Relaxed point defects in HfZrO4 (P-1)

Each is one defect in a periodic cell, named by the atoms that it adds and removes. Nearby atoms may have rearranged, and its site needn't be the most stable one. Unless it was free, the lattice is the bulk crystal's, which may come from another functional.

Ta in place of one Hf atom (Hf11O48TaZr12, charge -3), loosely relaxed in HSE06:
72
Lattice="-6.0074 5.1989 -5.2187 -6.0429 -5.2098 -5.2148 -3.3508 0.0227 10.4947" pbc="T T T"
O -8.533 -0.856 -7.051
Zr -10.227 0.251 -6.737
Hf -7.383 -2.38 -6.336
Hf -7.334 2.822 -6.289
O -9.028 1.734 -5.966
O -10.968 -1.259 -5.327
O -6.529 -3.872 -5.222
O -6.208 1.249 -5.122
O -11.346 1.291 -5.051
O -8.206 -1.682 -4.514
O -8.049 3.46 -4.403
Ta -4.889 -2.895 -4.152
Hf -9.808 -2.813 -4.173
Hf -9.738 2.374 -4.084
Zr -6.788 -0.382 -3.655
Zr -12.05 -0.213 -3.659
O -8.633 0.834 -3.379
O -10.481 -1.363 -2.714
O -5.255 3.841 -2.716
O -5.099 -1.401 -2.581
O -5.829 1.375 -2.506
O -5.883 -3.931 -2.409
O -10.948 1.349 -2.426
O -12.777 -0.877 -1.754
O -7.606 -0.915 -1.768
O -2.455 -0.842 -1.785
O -7.62 4.306 -1.798
Zr -9.333 0.219 -1.517
Zr -4.274 0.198 -1.534
Zr -14.525 0.246 -1.413
Hf -6.42 -2.398 -1.059
Hf -6.435 2.833 -1.093
O -3.1 1.785 -0.858
O -8.155 1.726 -0.762
O -8.159 -3.498 -0.747
O -10.024 -1.282 -0.109
O -4.885 -1.274 -0.031
O -5.384 1.27 0.131
O -10.477 1.284 0.156
O -12.341 -1.736 0.837
O -7.227 -1.716 0.825
O -7.218 3.499 0.822
Hf -8.945 -2.821 1.118
Hf -8.914 2.387 1.122
Zr -0.776 -0.143 1.5
Zr -11.196 -0.179 1.573
Zr -6.007 -0.231 1.555
O -7.73 0.899 1.838
O -2.608 0.925 1.824
O -7.733 -4.28 1.872
O -12.829 0.931 1.914
O -4.431 -1.357 2.542
O -9.572 -1.336 2.514
O -9.552 3.851 2.523
O -10.073 -3.835 2.72
O -4.923 1.348 2.755
O -10.033 1.37 2.777
O -6.747 -0.878 3.449
Zr -3.315 0.23 3.696
Zr -8.485 0.234 3.756
Hf -5.614 -2.384 4.224
Hf -5.552 2.825 4.163
O -7.362 -3.433 4.486
O -7.251 1.735 4.457
O -9.099 -1.263 5.117
O -4.021 -1.274 5.14
O -9.103 3.888 5.134
O -4.454 1.274 5.351
O -6.363 -1.743 6.073
Hf -8.035 2.395 6.351
Zr -5.16 -0.249 6.783
O -6.878 0.871 7.045

Se in place of one Zr atom (Hf12O48SeZr11, charge +2), loosely relaxed in r2SCAN:
72
Lattice="-6.0074 5.1989 -5.2187 -6.0429 -5.2098 -5.2148 -3.3508 0.0227 10.4947" pbc="T T T"
O -8.672 -0.873 -7.064
Se -10.166 0.118 -6.973
Hf -7.336 2.778 -6.351
Hf -7.367 -2.427 -6.268
O -9.332 1.441 -6.084
O -10.887 -0.87 -5.564
O -6.26 1.259 -5.126
O -6.281 -3.919 -5.011
O -8.169 3.407 -4.525
O -8.128 -1.706 -4.444
Hf -9.776 -2.841 -4.071
Hf -9.9 2.362 -4.062
Zr -6.937 -0.215 -3.686
Zr -12.067 -0.107 -3.668
O -8.641 0.905 -3.394
O -10.494 -1.349 -2.785
O -5.372 -1.415 -2.701
O -5.166 3.93 -2.743
O -5.799 1.409 -2.503
O -10.922 1.344 -2.373
O -5.654 -4.029 -2.258
O -7.643 4.25 -1.886
O -2.557 -0.961 -1.818
O -12.789 -0.876 -1.768
O -7.647 -0.895 -1.802
Zr -9.323 0.232 -1.479
Zr -4.239 0.233 -1.507
Zr -14.492 0.222 -1.426
Hf -6.439 2.848 -1.076
Hf -6.459 -2.388 -0.98
O -8.12 1.748 -0.757
O -3.024 1.72 -0.776
O -8.17 -3.502 -0.739
O -10.036 -1.279 -0.115
O -4.922 -1.193 -0.077
O -5.331 1.409 0.148
O -10.445 1.296 0.187
O -5.587 -3.663 0.412
O -12.345 -1.713 0.818
O -7.324 -1.613 0.809
O -7.123 3.533 0.777
Hf -8.954 -2.809 1.126
Hf -8.871 2.421 1.119
Zr -0.952 -0.301 1.48
Zr -11.094 -0.221 1.49
Zr -6.036 -0.187 1.554
O -2.563 0.912 1.839
O -7.815 -4.287 1.903
O -12.922 0.811 1.926
O -7.734 0.942 1.879
O -4.459 -1.353 2.532
O -9.682 -1.351 2.561
O -9.553 3.834 2.564
O -10.101 -3.866 2.84
O -10.094 1.336 2.77
O -4.884 1.341 2.774
O -6.777 -0.906 3.45
Zr -8.478 0.229 3.758
Zr -3.339 0.221 3.759
Hf -5.56 2.839 4.129
Hf -5.573 -2.377 4.194
O -7.265 1.731 4.464
O -7.265 -3.506 4.551
O -9.125 -1.29 5.168
O -3.994 -1.264 5.157
O -9.172 3.902 5.15
O -4.467 1.294 5.392
O -6.319 -1.747 6.092
Hf -7.98 2.379 6.318
Hf -8.045 -2.751 6.371
Zr -5.117 -0.209 6.797
O -6.855 0.876 7.072

Se in place of one Zr atom (Hf12O48SeZr11), loosely relaxed in r2SCAN:
72
Lattice="-6.0074 5.1989 -5.2187 -6.0429 -5.2098 -5.2148 -3.3508 0.0227 10.4947" pbc="T T T"
O -8.522 -0.745 -6.974
Se -9.912 0.322 -6.866
Hf -7.371 -2.451 -6.263
Hf -7.299 2.849 -6.311
O -9.096 1.65 -6.061
O -10.968 -1.357 -5.195
O -6.311 -3.921 -5.146
O -6.263 1.278 -5.096
O -11.473 1.392 -4.948
O -8.136 3.43 -4.465
O -8.113 -1.75 -4.404
Hf -9.868 -2.79 -4.098
Hf -4.788 -2.772 -4.122
Hf -9.881 2.392 -4.066
Zr -12.012 -0.208 -3.685
Zr -6.934 -0.214 -3.667
O -8.662 0.878 -3.41
O -5.38 3.794 -2.759
O -5.31 -1.316 -2.708
O -5.934 -3.762 -2.592
O -10.447 -1.351 -2.648
O -5.824 1.339 -2.464
O -10.936 1.355 -2.397
O -12.783 -0.895 -1.764
O -7.632 -0.892 -1.778
O -2.517 -0.894 -1.789
O -7.67 4.308 -1.8
Zr -14.489 0.229 -1.478
Zr -9.33 0.232 -1.477
Zr -4.26 0.218 -1.491
Hf -6.449 -2.438 -1.062
Hf -6.413 2.873 -1.062
O -8.2 -3.481 -0.758
O -8.153 1.745 -0.755
O -3.071 1.784 -0.825
O -10.02 -1.271 -0.064
O -4.901 -1.282 -0.091
O -5.374 1.257 0.143
O -10.486 1.284 0.178
O -7.28 -1.679 0.821
O -7.263 3.549 0.81
O -12.359 -1.677 0.887
Hf -8.935 -2.829 1.127
Hf -8.903 2.424 1.115
Zr -11.054 -0.221 1.511
Zr -6.05 -0.22 1.539
Zr -0.905 -0.227 1.553
O -2.669 0.847 1.795
O -7.757 -4.281 1.877
O -7.766 0.907 1.863
O -12.859 0.926 2.001
O -4.488 -1.353 2.529
O -9.563 3.867 2.543
O -9.637 -1.35 2.563
O -10.09 -3.842 2.78
O -10.075 1.372 2.788
O -4.964 1.371 2.77
O -6.798 -0.904 3.474
Zr -3.364 0.236 3.718
Zr -8.477 0.258 3.77
Hf -5.606 -2.383 4.203
Hf -5.564 2.836 4.178
O -7.283 1.756 4.483
O -7.273 -3.529 4.579
O -4.047 -1.27 5.14
O -9.131 3.951 5.146
O -9.147 -1.269 5.176
O -4.48 1.296 5.382
O -6.356 -1.738 6.104
Hf -8.044 2.408 6.389
Zr -5.156 -0.206 6.789
O -6.861 0.908 7.08

Se in place of one Zr atom (Hf12O48SeZr11, charge -2), loosely relaxed in r2SCAN:
72
Lattice="-6.0074 5.1989 -5.2187 -6.0429 -5.2098 -5.2148 -3.3508 0.0227 10.4947" pbc="T T T"
O -8.366 -0.734 -6.921
Hf -7.324 -2.424 -6.293
Hf -7.305 2.867 -6.313
Se -9.786 0.157 -6.111
O -9.103 1.921 -6.149
O -6.28 -3.939 -5.189
O -11.037 -1.448 -5.226
O -6.275 1.278 -5.115
O -11.481 1.365 -4.992
O -8.093 -1.782 -4.387
O -8.093 3.491 -4.439
Hf -9.844 -2.829 -4.116
Hf -9.792 2.394 -4.125
Zr -12.044 -0.224 -3.7
Zr -6.901 -0.246 -3.67
O -8.549 0.965 -3.334
O -5.47 3.689 -2.792
O -6.047 -3.725 -2.656
O -10.438 -1.349 -2.691
O -5.27 -1.344 -2.703
O -10.918 1.338 -2.45
O -5.812 1.272 -2.461
O -7.628 -0.908 -1.783
O -2.448 -0.798 -1.791
O -7.659 4.327 -1.767
O -12.746 -0.838 -1.744
Zr -9.344 0.22 -1.482
Zr -4.232 0.205 -1.496
Zr -14.494 0.252 -1.499
Hf -6.423 -2.458 -1.105
Hf -6.453 2.822 -1.102
O -3.064 1.81 -0.853
O -8.219 -3.448 -0.799
O -8.158 1.721 -0.749
O -10.051 -1.26 -0.074
O -4.892 -1.285 -0.1
O -5.36 1.224 0.128
O -10.493 1.297 0.131
O -7.253 -1.71 0.824
O -7.268 3.501 0.835
O -12.334 -1.794 0.895
Hf -8.953 -2.792 1.104
Hf -8.93 2.4 1.112
Zr -11.241 -0.155 1.538
Zr -6.042 -0.233 1.519
Zr -0.823 -0.2 1.565
O -12.902 0.853 1.572
O -7.79 -4.326 1.797
O -2.678 0.818 1.77
O -7.772 0.878 1.822
O -4.463 -1.373 2.501
O -9.551 3.879 2.52
O -9.572 -1.353 2.55
O -10.091 -3.825 2.733
O -4.954 1.38 2.747
O -10.066 1.402 2.757
O -6.733 -0.824 3.475
Zr -8.502 0.231 3.734
Zr -3.347 0.239 3.704
Hf -5.59 -2.378 4.16
Hf -5.569 2.827 4.174
O -7.351 -3.363 4.353
O -7.309 1.777 4.418
O -4.015 -1.259 5.117
O -9.086 3.963 5.127
O -9.128 -1.254 5.175
O -4.487 1.295 5.348
O -6.315 -1.739 6.074
Hf -8.067 -2.836 6.374
Hf -8.051 2.391 6.361
Zr -5.148 -0.201 6.755
O -6.884 0.865 7.035

Se in place of one Zr atom (Hf12O48SeZr11, charge -1, atomic moments summing to 0.8 μB), loosely relaxed in r2SCAN:
72
Lattice="-6.0074 5.1989 -5.2187 -6.0429 -5.2098 -5.2148 -3.3508 0.0227 10.4947" pbc="T T T"
O -8.435 -0.734 -6.932
Se -9.852 0.2 -6.385
Hf -7.333 -2.439 -6.265
Hf -7.283 2.863 -6.298
O -9.069 1.782 -6.063
O -6.288 -3.931 -5.157
O -11.006 -1.408 -5.206
O -6.267 1.283 -5.096
O -11.431 1.352 -4.982
O -8.121 -1.754 -4.397
O -8.108 3.464 -4.436
Hf -9.853 -2.82 -4.101
Hf -9.834 2.419 -4.069
Zr -12.042 -0.22 -3.685
Zr -6.906 -0.24 -3.67
O -8.639 0.884 -3.412
O -5.429 3.728 -2.752
O -10.454 -1.35 -2.669
O -5.28 -1.344 -2.694
O -6.013 -3.75 -2.61
O -5.828 1.291 -2.457
O -10.933 1.36 -2.424
O -7.631 -0.902 -1.781
O -2.485 -0.862 -1.786
O -7.667 4.315 -1.771
O -12.766 -0.859 -1.748
Zr -9.348 0.218 -1.483
Zr -4.241 0.208 -1.487
Zr -14.494 0.251 -1.482
Hf -6.439 -2.445 -1.085
Hf -6.445 2.833 -1.079
O -8.209 -3.459 -0.77
O -8.163 1.73 -0.767
O -3.061 1.792 -0.829
O -10.042 -1.256 -0.07
O -4.891 -1.293 -0.085
O -5.367 1.237 0.138
O -10.489 1.302 0.148
O -7.258 -1.702 0.828
O -7.265 3.516 0.827
O -12.352 -1.739 0.895
Hf -8.955 -2.793 1.124
Hf -8.924 2.411 1.115
Zr -11.189 -0.154 1.523
Zr -6.053 -0.222 1.533
Zr -0.851 -0.206 1.581
O -12.842 0.932 1.742
O -7.777 -4.302 1.831
O -2.673 0.834 1.792
O -7.772 0.894 1.837
O -4.474 -1.347 2.529
O -9.553 3.877 2.54
O -9.623 -1.343 2.563
O -10.089 -3.83 2.765
O -10.062 1.398 2.778
O -4.957 1.377 2.765
O -6.771 -0.857 3.464
Zr -3.35 0.243 3.725
Zr -8.496 0.242 3.757
Hf -5.6 -2.365 4.186
Hf -5.57 2.833 4.185
O -7.323 -3.42 4.438
O -7.297 1.763 4.455
O -4.023 -1.255 5.138
O -9.148 -1.253 5.181
O -9.101 3.963 5.15
O -4.486 1.304 5.373
O -6.342 -1.7 6.07
Hf -8.069 -2.828 6.396
Hf -8.046 2.398 6.384
Zr -5.15 -0.201 6.777
O -6.868 0.896 7.078

Se in place of one Zr atom (Hf12O48SeZr11, charge +1, atomic moments summing to 0.9 μB), loosely relaxed in r2SCAN:
72
Lattice="-6.0074 5.1989 -5.2187 -6.0429 -5.2098 -5.2148 -3.3508 0.0227 10.4947" pbc="T T T"
O -8.558 -0.766 -7.001
Se -9.978 0.271 -6.924
Hf -7.368 -2.447 -6.267
Hf -7.313 2.816 -6.335
O -9.178 1.618 -6.104
O -10.944 -1.257 -5.279
O -6.306 -3.915 -5.095
O -6.266 1.27 -5.117
O -11.493 1.411 -4.929
O -8.137 3.41 -4.485
O -8.116 -1.741 -4.418
Hf -9.842 -2.799 -4.103
Hf -9.888 2.384 -4.072
Zr -12.029 -0.172 -3.675
Zr -6.936 -0.213 -3.683
O -8.665 0.876 -3.42
O -5.312 3.818 -2.756
O -10.461 -1.353 -2.688
O -5.33 -1.348 -2.707
O -5.806 -3.85 -2.49
O -5.824 1.352 -2.488
O -10.938 1.355 -2.399
O -12.779 -0.881 -1.757
O -7.634 -0.893 -1.787
O -2.522 -0.908 -1.795
O -7.66 4.29 -1.834
Zr -14.488 0.222 -1.457
Zr -9.33 0.227 -1.488
Zr -4.251 0.222 -1.505
Hf -6.423 2.858 -1.092
Hf -6.452 -2.416 -1.029
O -8.184 -3.491 -0.754
O -8.145 1.746 -0.768
O -3.065 1.779 -0.827
O -10.016 -1.278 -0.082
O -4.903 -1.255 -0.086
O -5.36 1.302 0.137
O -10.47 1.281 0.172
O -7.28 -1.673 0.823
O -7.197 3.523 0.803
O -12.347 -1.7 0.868
Hf -8.939 -2.828 1.126
Hf -8.892 2.416 1.111
Zr -0.915 -0.263 1.523
Zr -11.055 -0.23 1.494
Zr -6.039 -0.206 1.542
O -2.624 0.877 1.798
O -7.772 -4.29 1.884
O -7.758 0.907 1.858
O -12.882 0.866 1.963
O -4.472 -1.353 2.526
O -9.551 3.852 2.546
O -9.647 -1.356 2.561
O -10.09 -3.854 2.799
O -10.081 1.358 2.768
O -4.931 1.362 2.762
O -6.783 -0.898 3.471
Zr -3.353 0.231 3.725
Zr -8.475 0.248 3.763
Hf -5.59 -2.38 4.2
Hf -5.561 2.832 4.16
O -7.279 1.752 4.467
O -7.271 -3.517 4.567
O -4.022 -1.269 5.144
O -9.145 3.932 5.142
O -9.136 -1.279 5.173
O -4.473 1.293 5.38
O -6.332 -1.757 6.109
Hf -8.105 -2.743 6.367
Hf -8.023 2.395 6.362
Zr -5.14 -0.208 6.789
O -6.864 0.884 7.065

Se in place of one Zr atom (Hf12O48SeZr11, charge +2), loosely relaxed in HSE06:
72
Lattice="-6.0074 5.1989 -5.2187 -6.0429 -5.2098 -5.2148 -3.3508 0.0227 10.4947" pbc="T T T"
O -8.718 -0.882 -7.076
Se -10.178 0.118 -6.982
Hf -7.334 2.778 -6.355
Hf -7.371 -2.425 -6.266
O -9.351 1.404 -6.088
O -10.9 -0.835 -5.607
O -6.25 1.258 -5.12
O -6.275 -3.918 -5.008
O -8.131 -1.7 -4.454
O -8.171 3.41 -4.541
Hf -9.764 -2.852 -4.062
Hf -9.897 2.363 -4.059
Zr -6.941 -0.219 -3.682
Zr -12.068 -0.106 -3.666
O -8.629 0.918 -3.381
O -10.502 -1.351 -2.796
O -5.164 3.951 -2.76
O -5.383 -1.418 -2.704
O -5.784 1.404 -2.495
O -10.91 1.342 -2.368
O -5.632 -4.045 -2.234
O -7.651 4.23 -1.907
O -2.562 -0.971 -1.832
O -12.798 -0.886 -1.783
O -7.66 -0.907 -1.815
Zr -9.316 0.235 -1.48
Zr -4.231 0.234 -1.507
Zr -14.487 0.225 -1.432
Hf -6.435 2.854 -1.076
Hf -6.46 -2.383 -0.969
O -3.01 1.701 -0.756
O -8.164 -3.513 -0.724
O -8.109 1.739 -0.744
O -10.046 -1.273 -0.119
O -4.932 -1.182 -0.079
O -10.437 1.294 0.195
O -5.321 1.418 0.156
O -5.592 -3.642 0.44
O -12.348 -1.703 0.801
O -7.333 -1.598 0.795
O -7.127 3.551 0.759
Hf -8.954 -2.81 1.125
Hf -8.867 2.421 1.113
Zr -0.949 -0.307 1.476
Zr -11.103 -0.222 1.496
Zr -6.04 -0.186 1.559
O -7.803 -4.27 1.917
O -12.931 0.804 1.943
O -2.547 0.914 1.857
O -7.723 0.957 1.896
O -4.469 -1.352 2.528
O -9.701 -1.352 2.56
O -9.562 3.836 2.556
O -10.092 -3.869 2.846
O -10.084 1.329 2.777
O -4.868 1.335 2.783
O -6.789 -0.917 3.435
Zr -8.476 0.232 3.759
Zr -3.33 0.219 3.76
Hf -5.563 2.84 4.13
Hf -5.576 -2.375 4.195
O -7.256 1.716 4.481
O -7.259 -3.514 4.559
O -9.179 3.904 5.14
O -9.13 -1.294 5.163
O -4.002 -1.266 5.15
O -4.456 1.291 5.398
O -6.327 -1.734 6.075
Hf -7.975 2.379 6.321
Hf -8.044 -2.753 6.367
Zr -5.12 -0.21 6.799
O -6.84 0.891 7.089

Se in place of one Zr atom (Hf12O48SeZr11, charge +1, atomic moments summing to 0.9 μB), loosely relaxed in HSE06:
72
Lattice="-6.0074 5.1989 -5.2187 -6.0429 -5.2098 -5.2148 -3.3508 0.0227 10.4947" pbc="T T T"
O -8.578 -0.786 -7.018
Se -9.97 0.273 -6.925
Hf -7.361 -2.454 -6.259
Hf -7.307 2.821 -6.334
O -9.178 1.586 -6.086
O -10.937 -1.233 -5.307
O -6.298 -3.913 -5.087
O -6.255 1.271 -5.11
O -11.502 1.429 -4.901
O -8.147 3.42 -4.5
O -8.116 -1.73 -4.43
Hf -9.83 -2.805 -4.102
Hf -9.891 2.388 -4.062
Zr -12.037 -0.171 -3.673
Zr -6.938 -0.213 -3.675
O -8.652 0.895 -3.404
O -5.355 3.803 -2.777
O -10.476 -1.351 -2.7
O -5.345 -1.348 -2.708
O -5.773 -3.86 -2.473
O -5.81 1.336 -2.478
O -10.926 1.356 -2.393
O -12.789 -0.893 -1.772
O -7.648 -0.905 -1.799
O -2.53 -0.924 -1.812
O -7.675 4.278 -1.844
Zr -14.484 0.225 -1.462
Zr -9.326 0.23 -1.491
Zr -4.244 0.22 -1.505
Hf -6.43 2.855 -1.098
Hf -6.454 -2.414 -1.021
O -8.142 1.737 -0.758
O -3.048 1.757 -0.806
O -8.176 -3.504 -0.739
O -10.025 -1.276 -0.088
O -4.913 -1.251 -0.09
O -5.347 1.312 0.144
O -10.462 1.279 0.178
O -7.288 -1.66 0.81
O -7.194 3.529 0.785
O -12.352 -1.687 0.853
Hf -8.935 -2.83 1.122
Hf -8.885 2.419 1.105
Zr -0.92 -0.271 1.523
Zr -11.053 -0.233 1.494
Zr -6.046 -0.204 1.542
O -2.611 0.895 1.821
O -7.766 -4.28 1.894
O -7.749 0.92 1.87
O -12.877 0.866 1.969
O -4.483 -1.347 2.523
O -9.561 3.854 2.539
O -9.657 -1.36 2.561
O -10.078 -3.859 2.801
O -10.069 1.351 2.774
O -4.922 1.359 2.767
O -6.792 -0.907 3.455
Zr -3.352 0.235 3.727
Zr -8.469 0.251 3.761
Hf -5.595 -2.378 4.2
Hf -5.565 2.833 4.162
O -7.272 1.743 4.476
O -7.27 -3.522 4.571
O -4.033 -1.267 5.139
O -9.153 3.938 5.13
O -9.137 -1.278 5.171
O -4.466 1.294 5.386
O -6.344 -1.741 6.09
Hf -8.104 -2.739 6.362
Hf -8.023 2.395 6.362
Zr -5.144 -0.209 6.791
O -6.852 0.899 7.083

Se in place of one Zr atom (Hf12O48SeZr11), loosely relaxed in HSE06:
72
Lattice="-6.0074 5.1989 -5.2187 -6.0429 -5.2098 -5.2148 -3.3508 0.0227 10.4947" pbc="T T T"
O -8.523 -0.752 -6.986
Se -9.898 0.322 -6.874
Hf -7.371 -2.453 -6.258
Hf -7.301 2.849 -6.308
O -9.089 1.637 -6.052
O -10.978 -1.36 -5.192
O -6.307 -3.919 -5.146
O -6.253 1.28 -5.091
O -11.468 1.391 -4.941
O -8.139 3.438 -4.473
O -8.117 -1.743 -4.411
Hf -9.872 -2.787 -4.104
Hf -4.791 -2.77 -4.127
Hf -9.88 2.394 -4.068
Zr -12.015 -0.216 -3.686
Zr -6.937 -0.213 -3.667
O -8.655 0.888 -3.397
O -5.402 3.788 -2.766
O -5.319 -1.31 -2.711
O -5.929 -3.758 -2.595
O -10.456 -1.347 -2.648
O -5.815 1.335 -2.46
O -10.927 1.354 -2.396
O -12.791 -0.901 -1.775
O -7.641 -0.899 -1.792
O -2.523 -0.902 -1.801
O -7.676 4.301 -1.809
Zr -14.486 0.229 -1.477
Zr -9.328 0.233 -1.479
Zr -4.256 0.219 -1.491
Hf -6.452 -2.439 -1.059
Hf -6.415 2.873 -1.054
O -3.064 1.775 -0.814
O -8.194 -3.492 -0.748
O -8.149 1.736 -0.745
O -10.027 -1.269 -0.065
O -4.907 -1.285 -0.097
O -5.365 1.25 0.147
O -10.479 1.281 0.184
O -7.283 -1.673 0.812
O -7.276 3.559 0.801
O -12.361 -1.668 0.878
Hf -8.929 -2.832 1.122
Hf -8.901 2.424 1.111
Zr -11.056 -0.22 1.512
Zr -6.055 -0.22 1.536
Zr -0.909 -0.223 1.558
O -2.664 0.859 1.81
O -7.748 -4.275 1.891
O -7.759 0.915 1.875
O -12.854 0.934 2.006
O -4.498 -1.35 2.524
O -9.573 3.869 2.541
O -9.644 -1.35 2.559
O -10.078 -3.844 2.78
O -10.061 1.368 2.79
O -4.952 1.368 2.775
O -6.804 -0.911 3.461
Zr -3.358 0.233 3.72
Zr -8.471 0.26 3.771
Hf -5.608 -2.381 4.207
Hf -5.567 2.837 4.18
O -7.277 1.75 4.492
O -7.271 -3.533 4.584
O -4.057 -1.267 5.138
O -9.138 3.953 5.142
O -9.153 -1.269 5.173
O -4.474 1.296 5.386
O -6.365 -1.727 6.092
Hf -8.042 2.408 6.388
Zr -5.162 -0.207 6.79
O -6.854 0.917 7.093

Se in place of one Zr atom (Hf12O48SeZr11, charge -1, atomic moments summing to 0.8 μB), relaxed in HSE06:
72
Lattice="-6.0074 5.1989 -5.2187 -6.0429 -5.2098 -5.2148 -3.3508 0.0227 10.4947" pbc="T T T"
O -8.448 -0.727 -6.935
Se -9.833 0.203 -6.393
Hf -7.328 -2.441 -6.258
Hf -7.276 2.869 -6.299
O -9.048 1.744 -6.054
O -6.279 -3.929 -5.156
O -11.02 -1.422 -5.192
O -6.258 1.283 -5.092
O -11.425 1.355 -4.968
O -8.116 3.469 -4.452
O -8.124 -1.746 -4.408
Hf -9.855 -2.818 -4.102
Hf -9.838 2.42 -4.064
Zr -12.042 -0.222 -3.681
Zr -6.908 -0.24 -3.665
O -8.634 0.891 -3.406
O -5.458 3.715 -2.764
O -10.462 -1.346 -2.668
O -5.29 -1.34 -2.697
O -6.015 -3.747 -2.617
O -5.818 1.283 -2.453
O -10.923 1.362 -2.418
O -12.772 -0.866 -1.755
O -7.638 -0.91 -1.793
O -2.496 -0.88 -1.801
O -7.675 4.313 -1.777
Zr -9.345 0.22 -1.49
Zr -4.24 0.206 -1.492
Zr -14.487 0.254 -1.487
Hf -6.44 -2.45 -1.084
Hf -6.447 2.832 -1.076
O -8.205 -3.467 -0.757
O -8.161 1.721 -0.756
O -3.053 1.78 -0.817
O -10.049 -1.254 -0.076
O -4.895 -1.298 -0.092
O -5.355 1.227 0.142
O -10.481 1.303 0.151
O -7.263 -1.694 0.819
O -7.276 3.527 0.817
O -12.356 -1.729 0.887
Hf -8.953 -2.794 1.124
Hf -8.921 2.412 1.112
Zr -6.056 -0.224 1.533
Zr -11.186 -0.149 1.52
Zr -0.859 -0.204 1.586
O -12.826 0.943 1.738
O -7.771 -4.294 1.84
O -2.668 0.843 1.808
O -7.764 0.902 1.847
O -4.484 -1.345 2.527
O -9.561 3.882 2.536
O -9.636 -1.342 2.564
O -10.077 -3.833 2.769
O -10.051 1.399 2.781
O -4.951 1.377 2.769
O -6.779 -0.862 3.454
Zr -3.35 0.247 3.724
Zr -8.494 0.244 3.753
Hf -5.604 -2.362 4.188
Hf -5.572 2.834 4.187
O -7.321 -3.422 4.443
O -7.293 1.756 4.465
O -4.032 -1.252 5.135
O -9.107 3.966 5.143
O -9.154 -1.25 5.178
O -4.48 1.306 5.379
O -6.345 -1.689 6.059
Hf -8.065 -2.828 6.396
Hf -8.044 2.396 6.383
Zr -5.153 -0.2 6.78
O -6.859 0.904 7.088

Se in place of one Zr atom (Hf12O48SeZr11, charge -2), loosely relaxed in HSE06:
72
Lattice="-6.0074 5.1989 -5.2187 -6.0429 -5.2098 -5.2148 -3.3508 0.0227 10.4947" pbc="T T T"
O -8.375 -0.732 -6.927
Hf -7.322 -2.425 -6.289
Hf -7.298 2.874 -6.311
Se -9.759 0.158 -6.111
O -9.077 1.891 -6.127
O -6.27 -3.939 -5.188
O -11.052 -1.461 -5.212
O -6.266 1.276 -5.111
O -11.471 1.368 -4.977
O -8.101 3.499 -4.453
O -8.091 -1.782 -4.395
Hf -9.846 -2.825 -4.117
Hf -9.796 2.395 -4.118
Zr -12.044 -0.226 -3.697
Zr -6.905 -0.248 -3.666
O -8.55 0.964 -3.336
O -5.495 3.678 -2.801
O -6.043 -3.726 -2.662
O -10.45 -1.346 -2.69
O -5.278 -1.341 -2.707
O -5.807 1.268 -2.458
O -10.912 1.339 -2.442
O -12.757 -0.85 -1.756
O -7.636 -0.918 -1.796
O -2.462 -0.816 -1.806
O -7.67 4.321 -1.776
Zr -9.343 0.222 -1.492
Zr -4.233 0.205 -1.502
Zr -14.491 0.255 -1.505
Hf -6.423 -2.465 -1.107
Hf -6.458 2.822 -1.099
O -8.212 -3.461 -0.784
O -3.057 1.797 -0.84
O -8.156 1.71 -0.739
O -10.055 -1.261 -0.083
O -4.896 -1.291 -0.109
O -5.35 1.214 0.133
O -10.483 1.299 0.133
O -7.258 -1.701 0.812
O -7.281 3.517 0.822
O -12.341 -1.779 0.884
Hf -8.951 -2.791 1.106
Hf -8.928 2.401 1.109
Zr -11.233 -0.152 1.535
Zr -6.045 -0.236 1.519
Zr -0.832 -0.197 1.571
O -12.877 0.875 1.574
O -7.781 -4.315 1.808
O -2.675 0.829 1.786
O -7.761 0.89 1.833
O -9.58 -1.351 2.549
O -4.475 -1.37 2.498
O -9.561 3.885 2.515
O -10.081 -3.827 2.737
O -10.052 1.403 2.761
O -4.948 1.378 2.752
O -6.746 -0.836 3.459
Zr -8.498 0.233 3.731
Zr -3.347 0.242 3.703
Hf -5.595 -2.376 4.163
Hf -5.571 2.829 4.175
O -7.347 -3.374 4.364
O -7.303 1.766 4.431
O -4.026 -1.255 5.113
O -9.091 3.967 5.123
O -9.138 -1.251 5.169
O -4.481 1.298 5.354
O -6.322 -1.722 6.059
Hf -8.066 -2.834 6.371
Hf -8.052 2.389 6.359
Zr -5.151 -0.199 6.759
O -6.874 0.879 7.048
